Relaxed structures: Pmn21 Cu2MgSiS4(010) on R-3 MgPSe3(0001)

3 cells of Cu2MgSiS4(010) on 4 of MgPSe3(0001), with [001] along [1-210]; the film is strained by +3.9% and −1.7% in the plane and −0.6% along its normal. The learned potential PET-MAD placed the film on the substrate, for up to three pairs of terminations. DFT then relaxed up to 6 Å on each side of the interface, with the rest of the substrate held and the rest of the film rigid, and the same atoms of each slab alone.

The interface (36 Cu, 42 Mg, 24 P, 72 S, 72 Se and 18 Si atoms), relaxed in r2SCAN+rVV10:
264
Lattice="6.3918 0 0 0 22.1418 0 0 0 50.4" pbc="T T F"
Se 4.251 0.018 6.986
Se 1.085 1.837 6.986
Se 4.244 3.675 6.987
Se 1.055 5.553 6.986
Se 4.281 7.373 6.986
Se 1.048 9.21 6.987
Se 4.251 11.089 6.986
Se 1.085 12.908 6.986
Se 4.244 14.746 6.987
Se 1.055 16.624 6.986
Se 4.281 18.444 6.986
Se 1.048 20.281 6.987
P 3.195 1.844 7.588
P 6.391 7.38 7.588
P 3.195 12.915 7.588
P 6.391 18.451 7.588
Mg 6.388 0.001 8.71
Mg 6.388 3.691 8.693
Mg 3.192 5.537 8.71
Mg 3.192 9.227 8.693
Mg 6.388 11.072 8.71
Mg 6.388 14.762 8.693
Mg 3.192 16.608 8.71
Mg 3.192 20.298 8.693
P 3.195 1.847 9.802
P 6.391 7.382 9.802
P 3.195 12.918 9.802
P 6.391 18.453 9.802
Se 2.148 0.017 10.408
Se 5.304 1.856 10.411
Se 2.131 3.669 10.407
Se 5.344 5.552 10.408
Se 2.108 7.391 10.411
Se 5.327 9.204 10.407
Se 2.148 11.088 10.408
Se 5.304 12.927 10.411
Se 2.131 14.739 10.407
Se 5.344 16.623 10.408
Se 2.108 18.462 10.411
Se 5.327 20.275 10.407
Se 1.035 1.837 13.695
Se 4.269 3.72 13.695
Se 1.087 5.513 13.695
Se 4.231 7.373 13.695
Se 1.073 9.256 13.695
Se 4.283 11.049 13.695
Se 1.035 12.908 13.695
Se 4.269 14.791 13.695
Se 1.087 16.584 13.695
Se 4.231 18.444 13.695
Se 1.073 20.327 13.695
Se 4.283 22.12 13.695
P 0 0 14.298
P 3.196 5.535 14.298
P 0 11.071 14.298
P 3.196 16.606 14.298
Mg 3.196 1.845 15.381
Mg 0 3.69 15.431
Mg 0 7.381 15.381
Mg 3.196 9.226 15.431
Mg 3.196 12.916 15.381
Mg 0 14.761 15.431
Mg 0 18.451 15.381
Mg 3.196 20.297 15.431
P 0 0 16.514
P 3.196 5.535 16.514
P 0 11.071 16.514
P 3.196 16.606 16.514
Se 2.109 0.022 17.118
Se 5.318 1.815 17.118
Se 2.161 3.698 17.118
Se 5.305 5.557 17.118
Se 2.122 7.351 17.118
Se 5.357 9.234 17.118
Se 2.109 11.093 17.118
Se 5.318 12.886 17.118
Se 2.161 14.769 17.118
Se 5.305 16.628 17.118
Se 2.122 18.422 17.118
Se 5.357 20.305 17.118
Se 4.24 7.389 20.347
Se 1.092 9.207 20.322
Se 4.215 11.067 20.346
Se 1.134 1.878 20.381
Se 4.314 3.668 20.406
Se 1.104 5.51 20.363
Se 1.126 12.946 20.36
Se 4.313 14.748 20.405
Se 1.111 16.578 20.382
Se 4.225 18.461 20.382
Se 1.08 20.279 20.357
Se 4.203 22.135 20.383
P 0.047 3.689 20.973
P 3.189 9.221 20.953
P 0.046 14.753 20.972
P 3.178 20.291 20.992
Mg 0.004 0.006 22.018
Mg 0.009 7.366 22.016
Mg 0.008 11.076 21.991
Mg 0.003 18.437 22.04
Mg 3.228 5.535 22.112
Mg 3.226 12.906 22.133
Mg 3.222 16.593 22.144
Mg 3.223 1.847 22.167
P 0.023 3.688 23.183
P 3.219 9.221 23.179
P 0.021 14.753 23.183
P 3.195 20.291 23.219
Se 5.356 9.229 23.66
Se 5.327 20.299 23.725
Se 5.413 1.826 23.758
Se 5.387 5.535 23.774
Se 2.134 7.402 23.79
Se 2.12 11.031 23.789
Se 5.399 12.898 23.773
Se 5.399 16.608 23.758
Se 2.108 18.48 23.838
Se 2.097 22.096 23.839
Se 2.113 3.708 23.886
Se 2.112 14.746 23.886
S 4.481 0.126 26.536
S 4.494 7.49 26.548
S 4.482 18.31 26.538
S 4.474 3.57 26.565
S 4.492 10.946 26.55
S 4.474 14.865 26.565
Cu 2.272 0.033 26.811
Cu 2.259 3.632 26.797
Cu 2.26 14.802 26.795
Cu 2.273 18.401 26.814
Cu 2.298 7.421 26.879
Cu 2.296 11.013 26.882
S 1.015 1.832 27.287
S 1.028 9.217 27.291
S 1.016 16.602 27.288
Si 5.229 1.84 27.524
Si 5.243 9.218 27.518
Si 5.229 16.595 27.524
S 1.387 5.523 27.684
Mg 5.292 5.532 27.738
S 1.387 12.912 27.684
Mg 5.292 12.904 27.739
S 1.383 20.288 27.679
Mg 5.285 20.29 27.703
Mg 2.138 1.835 29.502
Mg 2.141 9.217 29.514
Mg 2.138 16.599 29.502
S 4.63 1.832 29.577
S 4.634 9.217 29.571
S 4.631 16.602 29.577
Si 2.073 5.523 29.738
Si 2.073 12.911 29.738
Si 2.074 20.288 29.732
S 4.212 5.526 29.91
S 4.212 12.908 29.911
S 4.216 20.288 29.885
Cu 5.37 3.69 30.689
S 1.269 3.807 30.735
S 1.268 7.241 30.736
Cu 5.37 7.361 30.69
Cu 5.37 11.072 30.69
S 1.268 11.193 30.736
S 1.268 14.627 30.735
Cu 5.369 14.744 30.689
Cu 5.371 18.461 30.69
S 1.271 18.572 30.733
S 1.271 22.003 30.733
Cu 5.371 22.115 30.69
S 4.449 0.127 32.81
S 4.451 3.545 32.81
S 4.449 7.508 32.81
S 4.451 10.926 32.81
S 4.449 14.888 32.81
S 4.451 18.307 32.81
Cu 2.152 3.696 32.892
Cu 2.146 7.356 32.895
Cu 2.152 11.076 32.892
Cu 2.146 14.737 32.895
Cu 2.152 18.457 32.892
Cu 2.146 22.117 32.895
S 1.02 1.837 33.714
S 1.02 9.217 33.714
S 1.02 16.598 33.714
Si 5.257 1.836 33.823
Si 5.257 9.216 33.823
Si 5.257 16.597 33.823
Mg 5.287 5.527 34.007
Mg 5.287 12.907 34.007
Mg 5.287 20.288 34.007
S 1.39 5.525 34.06
S 1.39 12.906 34.06
S 1.39 20.287 34.06
Mg 2.091 1.835 35.909
S 4.586 1.836 35.855
Mg 2.091 9.215 35.909
S 4.586 9.217 35.855
Mg 2.091 16.596 35.909
S 4.586 16.597 35.855
Si 2.061 5.526 36.091
Si 2.061 12.906 36.091
Si 2.061 20.287 36.091
S 4.215 5.527 36.201
S 4.215 12.908 36.201
S 4.215 20.288 36.201
Cu 5.345 0.003 37.021
Cu 5.343 3.669 37.02
Cu 5.345 7.384 37.021
Cu 5.343 11.05 37.02
Cu 5.345 14.764 37.021
Cu 5.343 18.43 37.02
S 1.254 3.818 37.104
S 1.253 7.233 37.106
S 1.254 11.199 37.104
S 1.253 14.613 37.106
S 1.254 18.579 37.104
S 1.253 21.994 37.106
S 4.448 0.121 39.151
S 4.447 3.556 39.152
Cu 2.147 3.699 39.244
Cu 2.146 7.355 39.243
S 4.448 7.502 39.151
S 4.447 10.936 39.152
Cu 2.147 11.08 39.244
Cu 2.146 14.736 39.243
S 4.448 14.882 39.151
S 4.447 18.317 39.152
Cu 2.147 18.46 39.244
Cu 2.146 22.116 39.243
S 1.02 1.836 40.021
S 1.02 9.216 40.021
S 1.02 16.597 40.021
Si 5.265 1.838 40.142
Si 5.265 9.219 40.142
Si 5.265 16.599 40.142
S 1.424 5.529 40.412
Mg 5.316 5.528 40.371
S 1.424 12.91 40.412
Mg 5.316 12.909 40.371
S 1.424 20.291 40.412
Mg 5.316 20.289 40.371
S 4.574 1.834 42.177
S 4.574 9.214 42.177
S 4.574 16.595 42.177
Mg 2.049 1.833 42.251
Mg 2.049 9.214 42.251
Mg 2.049 16.595 42.251
Si 2.068 5.526 42.48
Si 2.068 12.906 42.48
Si 2.068 20.287 42.48
S 4.255 5.524 42.638
S 4.255 12.905 42.638
S 4.255 20.286 42.638
Cu 5.594 3.725 42.827
Cu 5.592 7.32 42.832
Cu 5.594 11.106 42.827
Cu 5.592 14.701 42.832
Cu 5.594 18.486 42.827
Cu 5.592 22.082 42.832
S 1.314 3.812 43.487
S 1.313 7.237 43.489
S 1.314 11.192 43.487
S 1.313 14.618 43.489
S 1.314 18.573 43.487
S 1.313 21.998 43.489

The strained slab of Pmn21 Cu2MgSiS4(010) alone (36 Cu, 18 Mg, 72 S and 18 Si atoms), relaxed in r2SCAN+rVV10:
144
Lattice="6.3918 0 0 0 22.1418 0 0 0 30.24" pbc="T T F"
S 4.492 0.118 6.585
S 4.491 3.55 6.586
S 4.492 7.498 6.585
S 4.491 10.93 6.586
S 4.492 14.879 6.585
S 4.491 18.311 6.586
Cu 2.365 0.04 7.212
Cu 2.364 3.627 7.213
Cu 2.365 7.421 7.212
Cu 2.364 11.008 7.213
Cu 2.365 14.802 7.212
Cu 2.364 18.388 7.213
S 1.042 1.833 7.437
S 1.042 9.214 7.437
S 1.042 16.595 7.437
Si 5.236 1.834 7.599
Si 5.236 9.214 7.599
Si 5.236 16.595 7.599
Mg 5.235 5.524 7.819
Mg 5.235 12.905 7.819
Mg 5.235 20.285 7.819
S 1.364 5.524 7.887
S 1.364 12.905 7.887
S 1.364 20.285 7.887
Mg 2.119 1.833 9.694
S 4.623 1.833 9.666
Mg 2.119 9.214 9.694
S 4.623 9.214 9.666
Mg 2.119 16.595 9.694
S 4.623 16.595 9.666
Si 2.058 5.524 9.927
Si 2.058 12.904 9.927
Si 2.058 20.285 9.927
S 4.206 5.523 10.037
S 4.206 12.904 10.037
S 4.206 20.285 10.037
Cu 5.343 3.673 10.838
Cu 5.342 7.374 10.838
Cu 5.343 11.054 10.838
Cu 5.342 14.754 10.838
Cu 5.343 18.435 10.838
Cu 5.342 22.135 10.838
S 1.25 3.806 10.917
S 1.25 7.242 10.917
S 1.25 11.186 10.917
S 1.25 14.623 10.917
S 1.25 18.567 10.917
S 1.25 22.003 10.917
S 4.441 0.123 12.971
S 4.442 3.541 12.971
S 4.441 7.503 12.971
S 4.442 10.922 12.971
S 4.441 14.884 12.971
S 4.442 18.302 12.971
Cu 2.143 3.691 13.053
Cu 2.137 7.352 13.056
Cu 2.143 11.072 13.053
Cu 2.137 14.732 13.056
Cu 2.143 18.453 13.053
Cu 2.137 22.113 13.056
S 1.011 1.832 13.874
S 1.011 9.213 13.874
S 1.011 16.593 13.874
Si 5.248 1.831 13.984
Si 5.248 9.212 13.984
Si 5.248 16.593 13.984
S 1.381 5.521 14.221
Mg 5.279 5.522 14.168
S 1.381 12.902 14.221
Mg 5.279 12.903 14.168
S 1.381 20.282 14.221
Mg 5.279 20.283 14.168
S 4.577 1.832 16.016
S 4.577 9.212 16.016
S 4.577 16.593 16.016
Mg 2.082 1.83 16.07
Mg 2.082 9.211 16.07
Mg 2.082 16.592 16.07
Si 2.052 5.522 16.252
Si 2.052 12.902 16.252
Si 2.052 20.283 16.252
S 4.206 5.523 16.361
S 4.206 12.903 16.361
S 4.206 20.284 16.361
Cu 5.336 -0.001 17.181
Cu 5.334 3.665 17.18
Cu 5.336 7.38 17.181
Cu 5.334 11.046 17.18
Cu 5.336 14.76 17.181
Cu 5.334 18.426 17.18
S 1.245 3.814 17.265
S 1.244 7.228 17.267
S 1.245 11.194 17.265
S 1.244 14.609 17.267
S 1.245 18.575 17.265
S 1.244 21.99 17.267
S 4.439 0.117 19.312
S 4.439 3.551 19.313
S 4.439 7.497 19.312
S 4.439 10.932 19.313
S 4.439 14.878 19.312
S 4.439 18.313 19.313
Cu 2.138 3.695 19.405
Cu 2.137 7.351 19.404
Cu 2.138 11.075 19.405
Cu 2.137 14.732 19.404
Cu 2.138 18.456 19.405
Cu 2.137 22.112 19.404
S 1.011 1.831 20.181
S 1.011 9.212 20.181
S 1.011 16.593 20.181
Si 5.256 1.834 20.303
Si 5.256 9.214 20.303
Si 5.256 16.595 20.303
Mg 5.307 5.524 20.531
Mg 5.307 12.904 20.531
Mg 5.307 20.285 20.531
S 1.415 5.525 20.573
S 1.415 12.905 20.573
S 1.415 20.286 20.573
S 4.564 1.829 22.337
S 4.564 9.21 22.337
S 4.564 16.591 22.337
Mg 2.04 1.829 22.411
Mg 2.04 9.21 22.411
Mg 2.04 16.59 22.411
Si 2.059 5.522 22.641
Si 2.059 12.902 22.641
Si 2.059 20.283 22.641
S 4.246 5.52 22.798
S 4.246 12.901 22.798
S 4.246 20.281 22.798
Cu 5.585 3.721 22.987
Cu 5.583 7.316 22.993
Cu 5.585 11.101 22.987
Cu 5.583 14.697 22.993
Cu 5.585 18.482 22.987
Cu 5.583 22.077 22.993
S 1.305 3.807 23.648
S 1.304 7.233 23.65
S 1.305 11.188 23.648
S 1.304 14.613 23.65
S 1.305 18.569 23.648
S 1.304 21.994 23.65
